Relaxed structures from a DFT study of interstitial F in a stack of orthorhombic Hf0.5Zr0.5O2 between TiN(111) electrodes with 5.6 more O per nm²

They can include metastable forms and reference structures, such as a clean host or a free molecule. Learned potentials proposed many of the starting structures, and made any amorphous part.

A periodic cell (FHf36N60O162Ti80Zr36), relaxed in r2SCAN:
375
Lattice="15.1531 0 0 0 10.5307 0 -0.4786 1.3889 25.1728" pbc="T T T"
Ti 1.727 2.488 0.032
Ti 7.709 2.512 0.02
Ti 10.665 2.502 0.001
Ti 4.683 2.558 0.021
Ti 9.187 5.075 0.033
Ti 6.172 5.188 0
Ti 12.294 5.232 0.023
Ti 1.703 7.767 0.045
Ti 4.666 7.832 0.016
Ti 7.742 7.789 0.009
Ti 10.744 7.806 0.026
Ti 9.199 10.337 0.042
Ti 3.221 5.111 0.072
Ti 3.183 10.358 0.053
N 12.261 3.447 1.008
N 1.676 0.763 1.133
N 4.696 0.779 1.124
N 7.709 0.768 1.134
N 10.728 0.761 1.105
N 13.785 0.83 1.059
N 0.192 3.429 1.08
N 6.205 3.424 1.12
N 1.663 6.021 1.121
N 7.712 6.036 1.127
N 10.754 6.006 1.077
N 4.701 6.062 1.143
N 13.79 6.077 1.111
N 0.143 8.696 1.076
N 6.212 8.687 1.112
N 12.282 8.71 1.086
N 3.199 3.39 1.171
N 9.202 3.363 1.168
N 9.232 8.63 1.16
N 3.185 8.652 1.172
Ti 13.8 4.309 2.249
Ti 9.236 1.642 2.308
Ti 0.132 1.657 2.282
Ti 3.174 1.653 2.309
Ti 6.208 1.662 2.311
Ti 12.289 1.683 2.259
Ti 1.673 4.287 2.298
Ti 4.71 4.281 2.333
Ti 7.704 4.274 2.328
Ti 10.737 4.268 2.279
Ti 0.124 6.928 2.29
Ti 3.2 6.931 2.325
Ti 6.209 6.926 2.307
Ti 9.239 6.915 2.305
Ti 12.288 6.943 2.297
Ti 4.698 9.543 2.321
Ti 7.719 9.54 2.326
Ti 1.675 9.558 2.297
Ti 10.744 9.551 2.288
Ti 13.785 9.592 2.266
N 1.656 2.541 3.538
N 10.758 2.535 3.533
N 13.786 2.554 3.511
N 0.142 5.178 3.528
N 12.273 5.177 3.516
N 1.651 7.804 3.535
N 10.763 7.798 3.541
N 13.787 7.819 3.522
N 0.142 10.447 3.529
N 12.275 10.454 3.514
N 4.699 2.524 3.567
N 7.723 2.516 3.574
N 9.234 5.149 3.555
N 3.181 5.17 3.558
N 6.208 5.152 3.571
N 4.704 7.796 3.572
N 7.726 7.782 3.571
N 3.183 10.436 3.557
N 6.208 10.415 3.565
N 9.232 10.416 3.559
Ti 1.65 0.802 4.783
Ti 4.707 0.775 4.807
Ti 7.708 0.752 4.817
Ti 10.754 0.784 4.782
Ti 13.787 0.791 4.775
Ti 0.136 3.425 4.771
Ti 3.175 3.413 4.801
Ti 6.222 3.372 4.837
Ti 9.244 3.413 4.804
Ti 12.282 3.432 4.758
Ti 4.705 6.04 4.805
Ti 7.71 6.019 4.816
Ti 10.748 6.043 4.787
Ti 13.789 6.048 4.788
Ti 1.65 6.062 4.783
Ti 6.221 8.639 4.832
Ti 0.136 8.691 4.771
Ti 3.172 8.682 4.797
Ti 9.247 8.671 4.8
Ti 12.287 8.697 4.763
N 3.176 1.688 5.949
N 12.277 1.692 5.947
N 10.755 4.32 5.943
N 1.653 9.581 5.947
N 10.761 9.587 5.938
N 6.203 1.61 6.023
N 9.254 1.644 5.977
N 0.148 1.67 5.978
N 7.732 4.234 6.044
N 1.652 4.309 5.952
N 4.683 4.271 5.99
N 13.774 4.308 5.972
N 0.148 6.934 5.972
N 6.202 6.878 6.024
N 9.26 6.906 5.977
N 3.173 6.955 5.95
N 12.277 6.952 5.952
N 4.684 9.539 5.989
N 7.736 9.501 6.036
N 13.779 9.579 5.966
Ti 1.695 2.564 7.05
Ti 10.781 2.59 7.036
Ti 3.153 5.225 7.039
Ti 12.218 5.198 7.037
Ti 1.687 7.834 7.045
Ti 10.789 7.863 7.04
Ti 3.154 10.488 7.038
Ti 12.225 10.468 7.03
Ti 7.732 2.424 7.116
Ti 4.672 2.528 7.09
Ti 13.785 2.568 7.059
Ti 6.193 5.109 7.099
Ti 0.158 5.178 7.064
Ti 9.26 5.179 7.092
Ti 7.743 7.695 7.105
Ti 4.665 7.795 7.088
Ti 13.787 7.836 7.056
Ti 0.158 10.441 7.064
Ti 6.207 10.369 7.102
Ti 9.265 10.445 7.087
O 3.143 8.762 8.245
O 10.759 0.861 8.27
O 3.178 3.481 8.27
O 12.302 3.483 8.332
O 1.635 6.113 8.332
O 10.75 6.143 8.287
O 12.317 8.767 8.304
O 1.643 0.834 8.353
O 4.576 0.638 8.515
O 7.595 0.619 8.493
O 13.978 0.797 8.528
O 6.335 3.233 8.507
O 9.358 3.269 8.52
O -0.023 3.422 8.525
O 4.588 5.923 8.462
O 7.558 5.885 8.51
O 13.977 6.06 8.533
O 6.409 8.523 8.51
O 9.37 8.52 8.511
O -0.037 8.693 8.53
Hf 0.462 1.761 9.8
Hf 13.453 4.414 9.793
Hf 0.455 7.027 9.795
Hf 8.019 9.458 9.843
Hf 13.462 9.669 9.787
Hf 5.841 1.567 9.907
Hf 8.042 4.204 9.881
Hf 5.851 6.821 9.877
Hf 10.614 1.952 10.004
Hf 3.269 4.548 10.009
Hf 10.569 7.19 10.04
Hf 3.277 9.848 9.989
O 12.071 5.79 10.622
O 1.815 8.443 10.634
O 4.586 8.418 10.576
O 12.09 11.081 10.62
O 1.836 3.161 10.661
O 9.231 5.759 10.735
O 4.594 3.11 10.797
O 12.009 8.528 10.825
O 9.315 11.066 10.752
O 1.894 0.636 10.905
O 7.234 2.587 10.902
O 12.014 3.262 10.863
O 6.645 5.195 10.899
O 1.875 5.866 10.853
O 6.719 10.516 10.909
O 7.154 7.884 10.985
O 14.505 3.171 11.13
O 4.397 5.877 11.144
O 14.498 8.426 11.147
O 14.568 11.056 11.148
O 14.55 5.807 11.165
O 9.422 8.631 11.189
O 4.437 0.634 11.269
O 9.484 3.309 11.255
Zr 3.099 7.359 12.045
Zr 13.034 1.911 12.149
Zr 3.076 2.09 12.107
Zr 10.845 4.703 12.105
Zr 10.854 10.017 12.057
Zr 0.885 4.549 12.189
Zr 13.033 7.207 12.174
Zr 0.924 9.797 12.192
O 10.663 6.82 12.28
Zr 8.421 1.691 12.403
Zr 5.451 4.36 12.425
Zr 5.509 9.503 12.361
Zr 8.445 7.061 12.474
O 4.827 7.658 13.02
O 1.635 3.044 13.437
O 6.848 3.118 13.419
O 11.817 3.205 13.41
O 12.404 5.642 13.388
O 2.124 5.831 13.42
O 7.065 5.774 13.412
O 11.919 8.54 13.425
O 7.027 11.035 13.447
O 12.293 10.983 13.421
O 1.738 8.339 13.472
O 7.039 8.444 13.468
O 2.138 11.085 13.481
O 4.279 2.593 13.741
O 9.612 10.552 13.659
O 9.649 5.216 13.783
O 14.183 2.443 13.891
O -0.19 5.066 13.947
O 14.23 7.716 13.885
O -0.225 10.351 13.906
O 9.199 2.581 14.067
O 4.738 5.168 14.184
O 9.25 7.887 14.18
O 4.747 10.28 14.179
Hf 10.897 1.609 14.614
Hf 10.938 6.865 14.591
Hf 0.701 1.569 14.712
Hf 5.807 1.593 14.727
Hf 3.007 4.228 14.674
Hf 13.252 4.19 14.682
Hf 8.064 4.251 14.7
Hf 0.75 6.842 14.71
Hf 5.783 6.903 14.731
Hf 13.247 9.498 14.706
Hf 2.97 9.552 14.815
Hf 8.121 9.573 14.76
F 3.667 7.509 15.005
O 11.838 2.967 15.91
O 12.185 5.601 15.867
O 7.139 5.661 15.945
O 11.827 8.235 15.907
O 12.167 10.872 15.92
O 1.725 2.969 15.964
O 6.752 3.009 15.969
O 2.086 5.606 15.972
O 1.589 8.302 16.044
O 6.719 8.316 15.988
O 2.046 10.906 16.016
O 7.125 10.937 15.996
O 9.794 1.062 16.36
O -0.299 6.317 16.449
O 9.832 6.359 16.385
O 14.829 1.041 16.456
O 4.762 1.148 16.505
O 4.071 3.734 16.467
O 9.116 3.744 16.467
O 14.215 3.69 16.471
O 9.103 9.032 16.542
O 14.166 8.994 16.5
O 4.898 6.41 16.713
O 3.965 9.15 16.714
Zr 13.179 1.937 17.222
Zr 8.171 1.965 17.233
Zr 10.809 4.596 17.169
Zr 8.176 7.214 17.23
Zr 13.197 7.214 17.194
Zr 3.124 7.26 17.249
Zr 10.81 9.851 17.23
Zr 3.097 1.976 17.303
Zr 0.725 4.583 17.264
Zr 5.746 4.595 17.277
Zr 0.687 9.839 17.329
Zr 5.751 9.88 17.294
O 12.19 5.852 18.426
O 11.819 3.219 18.467
O 7.166 5.873 18.535
O 11.827 8.477 18.476
O 7.141 11.146 18.536
O 12.175 11.122 18.525
O 6.803 3.249 18.573
O 1.741 3.263 18.582
O 2.099 5.886 18.551
O 1.744 8.518 18.616
O 6.772 8.512 18.581
O 2.062 11.161 18.598
O 14.24 2.533 18.949
O 9.801 5.174 18.914
O 14.241 7.838 18.947
O 9.188 2.538 18.977
O -0.311 5.199 18.983
O 9.179 7.808 18.982
O 9.796 10.441 18.986
O 4.125 2.566 19.057
O 4.761 5.151 19.083
O 4.112 7.81 19.094
O -0.323 10.455 19.072
O 4.754 10.474 19.073
Hf 13.154 4.273 19.697
Hf 10.874 6.9 19.718
Hf 0.696 1.677 19.832
Hf 5.815 1.67 19.79
Hf 10.836 1.663 19.771
Hf 3.085 4.297 19.847
Hf 8.194 4.296 19.79
Hf 0.711 6.927 19.766
Hf 5.806 6.909 19.77
Hf 3.124 9.544 19.834
Hf 8.159 9.529 19.795
Hf 13.151 9.515 19.767
O 12.179 5.61 20.942
O 11.836 2.984 21.04
O 11.806 8.249 21.032
O 7.113 5.584 21.086
O 7.121 10.863 21.084
O 12.199 10.93 21.136
O 1.694 2.993 21.179
O 6.766 2.998 21.186
O 2.077 5.64 21.164
O 6.791 8.228 21.195
O 1.676 8.26 21.198
O 2.125 10.882 21.18
O 9.714 6.261 21.315
O 9.223 3.625 21.446
O 14.202 3.641 21.353
O -0.342 6.35 21.415
O 14.144 8.972 21.442
O 9.745 11.535 21.419
O 4.759 6.316 21.462
O 9.202 8.896 21.479
O -0.305 11.558 21.542
O 4.779 11.594 21.478
O 4.109 3.661 21.567
O 4.117 8.908 21.576
Zr 8.198 1.932 22.241
Zr 10.816 9.813 22.227
Zr 3.149 1.931 22.27
Zr 13.265 2.058 22.339
Zr 10.844 4.674 22.287
Zr 3.142 7.138 22.302
Zr 8.208 7.108 22.274
Zr 0.596 9.803 22.265
Zr 0.462 4.701 22.358
Zr 5.696 4.679 22.392
Zr 5.696 9.924 22.395
Zr 13.255 7.239 22.494
O 11.706 6.254 23.319
O 14.052 5.47 23.615
O 11.838 3.177 23.737
O 11.85 8.767 23.72
O -0.294 3.007 23.831
O 9.575 5.283 23.811
O 7.031 5.812 23.764
O -0.264 8.379 23.821
O 7.176 10.996 23.787
O 5.725 3.181 23.911
O 1.439 5.675 23.927
O 4.221 5.693 23.879
O 5.721 8.463 23.928
O 1.221 10.889 23.938
O 4.221 10.941 23.882
O 13.316 11.146 23.886
O 8.657 2.836 24.004
O 2.728 2.954 23.991
O 8.719 8.171 23.984
O 2.716 8.252 23.982
O 10.222 10.878 23.968
Ti 13.388 3.979 25.085
Ti -0.341 6.602 25.107
Ti 13.307 9.204 25.105
Ti -0.299 11.873 25.146
Ti 5.719 11.837 25.163
Ti 11.775 11.858 25.154

A periodic cell (FHf36N60O162Ti80Zr36), relaxed in HSE06:
375
Lattice="15.1531 0 0 0 10.5307 0 -0.4786 1.3889 25.1728" pbc="T T T"
Ti 10.689 2.476 0.043
Ti 4.671 2.637 0.025
Ti 6.214 5.149 0.031
Ti 7.756 7.724 0.05
Ti 10.762 7.788 0.034
Ti 4.647 7.909 0.017
Ti 3.202 10.297 0.049
Ti 6.243 10.421 0.029
Ti 0.122 10.515 0.002
Ti 7.73 2.419 0.076
Ti 1.802 2.538 0.051
Ti 3.233 5.051 0.074
Ti 9.214 5.077 0.061
Ti 12.309 5.259 0.05
Ti 1.766 7.816 0.058
Ti 9.215 10.337 0.068
N 12.302 3.445 1.024
N 1.684 0.758 1.118
N 4.704 0.773 1.113
N 10.744 0.752 1.136
N 13.769 0.82 1.097
N 0.214 3.427 1.082
N 6.21 3.421 1.131
N 1.671 6.027 1.117
N 7.753 6.023 1.139
N 10.779 6.013 1.096
N 4.718 6.055 1.125
N 0.159 8.692 1.067
N 6.209 8.685 1.124
N 12.318 8.701 1.077
N 7.758 0.746 1.161
N 9.16 3.34 1.173
N 3.228 3.393 1.215
N 13.786 6.076 1.168
N 9.2 8.614 1.154
N 3.206 8.654 1.211
Ti 10.724 4.249 2.215
Ti 13.841 4.352 2.238
Ti 10.74 9.525 2.226
Ti 13.825 9.642 2.249
Ti 0.088 1.645 2.26
Ti 9.258 1.619 2.32
Ti 12.344 1.623 2.314
Ti 3.167 1.693 2.293
Ti 6.261 1.663 2.264
Ti 1.747 4.266 2.306
Ti 7.67 4.312 2.318
Ti 0.099 6.93 2.288
Ti 6.269 6.939 2.265
Ti 9.278 6.894 2.297
Ti 3.193 6.97 2.305
Ti 1.753 9.539 2.307
Ti 7.678 9.58 2.321
Ti 4.669 4.215 2.376
Ti 12.319 6.889 2.359
Ti 4.656 9.486 2.354
N 1.666 2.541 3.526
N 10.768 2.514 3.54
N 13.789 2.56 3.525
N 0.159 5.177 3.521
N 12.287 5.176 3.523
N 1.658 7.804 3.521
N 10.776 7.776 3.542
N 13.79 7.821 3.527
N 0.157 10.443 3.521
N 12.29 10.451 3.521
N 4.709 2.522 3.561
N 7.731 2.514 3.589
N 6.209 5.138 3.56
N 9.235 5.14 3.56
N 3.195 5.173 3.561
N 4.712 7.793 3.562
N 7.735 7.779 3.579
N 3.192 10.436 3.557
N 6.208 10.402 3.558
N 9.234 10.405 3.566
Ti 1.629 0.827 4.746
Ti 4.749 0.806 4.732
Ti 12.241 3.472 4.71
Ti 4.753 6.07 4.729
Ti 12.25 8.737 4.715
Ti 10.737 0.753 4.79
Ti 13.853 0.795 4.83
Ti 0.121 3.361 4.774
Ti 9.286 3.447 4.769
Ti 7.663 6.027 4.845
Ti 10.729 6.012 4.793
Ti 1.634 6.085 4.75
Ti 13.856 6.052 4.835
Ti 0.12 8.633 4.777
Ti 6.25 8.567 4.842
Ti 9.293 8.706 4.763
Ti 7.663 0.758 4.853
Ti 6.254 3.302 4.85
Ti 3.176 3.395 4.886
Ti 3.168 8.662 4.877
N 10.764 4.29 5.846
N 10.768 9.559 5.837
N 3.187 1.656 5.898
N 3.19 6.923 5.897
N 6.163 1.61 5.984
N 9.251 1.624 5.994
N 0.2 1.687 5.954
N 12.281 1.687 5.971
N 7.741 4.24 6.04
N 1.636 4.319 5.963
N 4.71 4.266 5.999
N 13.768 4.307 5.976
N 6.165 6.877 5.982
N 9.255 6.887 5.99
N 12.281 6.947 5.975
N 0.201 6.954 5.95
N 4.709 9.534 5.999
N 7.744 9.508 6.03
N 1.636 9.592 5.957
N 13.773 9.579 5.972
Ti 1.72 2.532 7.041
Ti 13.832 2.562 7.019
Ti 10.776 2.66 7.038
Ti 12.137 5.14 7.019
Ti 0.174 5.25 7.017
Ti 3.164 5.286 7.036
Ti 1.719 7.803 7.038
Ti 13.833 7.827 7.017
Ti 10.784 7.939 7.041
Ti 12.139 10.404 7.013
Ti 0.177 10.512 7.018
Ti 3.166 10.547 7.036
Ti 4.676 2.449 7.096
Ti 7.689 2.409 7.079
Ti 9.352 5.082 7.079
Ti 6.169 5.174 7.061
Ti 4.672 7.717 7.087
Ti 7.7 7.682 7.064
Ti 9.36 10.345 7.078
Ti 6.185 10.434 7.062
O 3.182 3.478 8.238
O 3.152 8.759 8.211
O 10.761 0.861 8.251
O 12.308 3.496 8.307
O 1.654 6.098 8.334
O 10.753 6.141 8.263
O 12.32 8.772 8.283
O 1.663 0.819 8.359
O 4.569 0.632 8.518
O 7.555 0.584 8.473
O 14.019 0.77 8.521
O 6.367 3.195 8.51
O 9.372 3.283 8.497
O -0.054 3.396 8.527
O 7.524 5.844 8.49
O 4.578 5.906 8.476
O 14.014 6.031 8.522
O 6.433 8.481 8.505
O 9.38 8.538 8.477
O -0.066 8.666 8.528
Hf 0.466 1.747 9.793
Hf 13.467 4.396 9.786
Hf 0.463 7.013 9.786
Hf 8.008 9.435 9.827
Hf 13.476 9.652 9.78
Hf 5.854 1.546 9.899
Hf 8.028 4.181 9.866
Hf 5.86 6.801 9.871
Hf 10.617 1.923 10.014
Hf 3.277 4.529 10.008
Hf 10.577 7.163 10.043
Hf 3.278 9.828 9.988
O 12.074 5.77 10.626
O 1.815 8.433 10.636
O 4.59 8.401 10.576
O 12.093 11.059 10.621
O 1.838 3.15 10.66
O 9.233 5.74 10.729
O 4.6 3.098 10.8
O 12.017 8.507 10.815
O 9.309 11.05 10.757
O 1.896 0.621 10.91
O 7.25 2.552 10.902
O 12.02 3.242 10.852
O 6.641 5.162 10.898
O 1.884 5.852 10.854
O 6.703 10.473 10.899
O 7.18 7.845 10.966
O 14.504 3.145 11.125
O 14.559 5.781 11.146
O 14.498 8.4 11.139
O 14.573 11.03 11.135
O 9.492 3.293 11.24
O 4.399 5.866 11.15
O 9.435 8.615 11.164
O 4.432 0.625 11.261
Zr 3.104 7.356 12.042
Zr 3.078 2.087 12.105
Zr 10.843 4.693 12.1
Zr 10.849 10.01 12.054
Zr 13.027 1.901 12.152
Zr 0.897 4.544 12.19
Zr 13.03 7.2 12.175
Zr 0.933 9.794 12.198
O 10.664 6.805 12.262
Zr 8.434 1.69 12.407
Zr 5.438 4.355 12.425
Zr 5.488 9.507 12.362
Zr 8.447 7.056 12.465
O 4.815 7.673 13.026
O 1.638 3.042 13.434
O 6.847 3.129 13.419
O 11.824 3.204 13.4
O 12.389 5.642 13.39
O 2.11 5.828 13.417
O 7.064 5.785 13.414
O 7.036 8.451 13.448
O 11.921 8.532 13.41
O 7.029 11.047 13.444
O 12.283 10.979 13.419
O 1.738 8.337 13.47
O 2.125 11.084 13.48
O 9.605 10.561 13.644
O 4.285 2.602 13.723
O 9.638 5.221 13.757
O 14.175 2.443 13.88
O -0.197 5.067 13.927
O 14.224 7.715 13.871
O -0.23 10.35 13.894
O 9.205 2.592 14.052
O 9.252 7.896 14.15
O 4.73 5.174 14.168
O 4.739 10.293 14.166
Hf 10.894 1.61 14.617
Hf 10.927 6.862 14.59
Hf 0.692 1.569 14.715
Hf 5.807 1.599 14.728
Hf 3.003 4.23 14.675
Hf 13.249 4.191 14.684
Hf 8.061 4.257 14.703
Hf 0.741 6.841 14.711
Hf 5.777 6.903 14.729
Hf 13.241 9.494 14.704
Hf 2.966 9.554 14.821
Hf 8.112 9.57 14.752
F 3.658 7.512 15.01
O 11.848 2.96 15.911
O 12.162 5.592 15.874
O 11.836 8.226 15.902
O 12.147 10.864 15.923
O 1.732 2.966 15.965
O 6.762 3.008 15.975
O 2.064 5.604 15.975
O 7.12 5.658 15.951
O 6.727 8.315 15.983
O 2.026 10.901 16.02
O 7.111 10.935 15.998
O 1.591 8.302 16.054
O 9.775 1.063 16.357
O 14.826 6.312 16.438
O 9.806 6.356 16.375
O 14.806 1.037 16.452
O 4.744 1.151 16.499
O 4.078 3.734 16.459
O 9.125 3.739 16.463
O 14.226 3.684 16.464
O 9.112 9.025 16.529
O 14.173 8.987 16.492
O 4.878 6.409 16.712
O 3.973 9.149 16.709
Zr 13.178 1.948 17.231
Zr 8.167 1.977 17.239
Zr 10.795 4.611 17.18
Zr 8.168 7.226 17.234
Zr 13.189 7.225 17.202
Zr 10.795 9.864 17.236
Zr 3.095 1.994 17.307
Zr 0.71 4.599 17.271
Zr 5.735 4.61 17.285
Zr 3.119 7.275 17.257
Zr 0.675 9.847 17.332
Zr 5.742 9.897 17.297
O 12.17 5.874 18.432
O 11.813 3.239 18.466
O 7.148 5.89 18.531
O 11.816 8.494 18.47
O 12.158 11.142 18.522
O 7.125 11.166 18.533
O 1.734 3.285 18.575
O 6.797 3.267 18.574
O 2.08 5.909 18.555
O 1.733 8.54 18.626
O 6.763 8.53 18.57
O 2.051 11.181 18.593
O 9.783 5.195 18.913
O 14.229 7.859 18.941
O 9.176 2.558 18.978
O 14.227 2.555 18.95
O -0.327 5.222 18.979
O 9.161 7.824 18.982
O 9.782 10.461 18.982
O 4.112 2.59 19.052
O 4.745 5.169 19.076
O 4.096 7.832 19.091
O -0.335 10.477 19.061
O 4.743 10.495 19.064
Hf 13.138 4.294 19.71
Hf 10.853 6.913 19.739
Hf 0.69 1.694 19.828
Hf 5.802 1.69 19.794
Hf 10.825 1.682 19.777
Hf 8.181 4.311 19.803
Hf 0.694 6.946 19.78
Hf 5.788 6.923 19.767
Hf 8.142 9.547 19.799
Hf 13.139 9.529 19.768
Hf 3.116 9.568 19.842
Hf 3.066 4.321 19.858
O 12.132 5.614 20.948
O 11.837 2.997 21.043
O 11.799 8.275 21.029
O 7.086 5.609 21.083
O 7.097 10.888 21.089
O 12.183 10.95 21.136
O 1.71 3.005 21.166
O 6.769 3.016 21.189
O 2.041 5.668 21.179
O 1.668 8.285 21.219
O 6.779 8.253 21.183
O 2.105 10.902 21.187
O 9.686 6.277 21.347
O 14.202 3.664 21.365
O -0.387 6.38 21.421
O 14.145 8.997 21.443
O 9.73 11.555 21.429
O 9.22 3.645 21.463
O 4.728 6.333 21.456
O 9.188 8.918 21.483
O -0.311 11.58 21.543
O 4.75 11.616 21.476
O 4.11 3.685 21.575
O 4.111 8.927 21.585
Zr 8.185 1.948 22.249
Zr 10.802 9.844 22.227
Zr 3.137 1.974 22.267
Zr 13.262 2.078 22.332
Zr 10.826 4.704 22.317
Zr 3.132 7.171 22.305
Zr 8.173 7.152 22.269
Zr 0.579 9.835 22.275
Zr 5.686 4.718 22.406
Zr 0.403 4.763 22.397
Zr 5.677 9.966 22.413
Zr 13.238 7.303 22.535
O 11.701 6.299 23.345
O 11.864 3.193 23.732
O 14.062 5.551 23.651
O 7.023 5.891 23.729
O 11.906 8.855 23.657
O -0.268 8.412 23.836
O 7.158 11.04 23.773
O -0.309 3.051 23.857
O 5.761 3.255 23.931
O 9.612 5.25 23.874
O 1.471 5.678 23.929
O 4.235 5.7 23.873
O 5.748 8.535 23.944
O 1.244 10.89 23.943
O 4.229 10.942 23.877
O 13.333 11.211 23.886
O 8.669 2.807 24.017
O 2.75 2.947 24.012
O 8.734 8.145 23.987
O 2.739 8.246 24.006
O 10.225 10.866 23.995
Ti 13.382 3.897 25.139
Ti 13.287 9.114 25.127
Ti 11.807 1.392 25.169
Ti -0.357 6.635 25.15
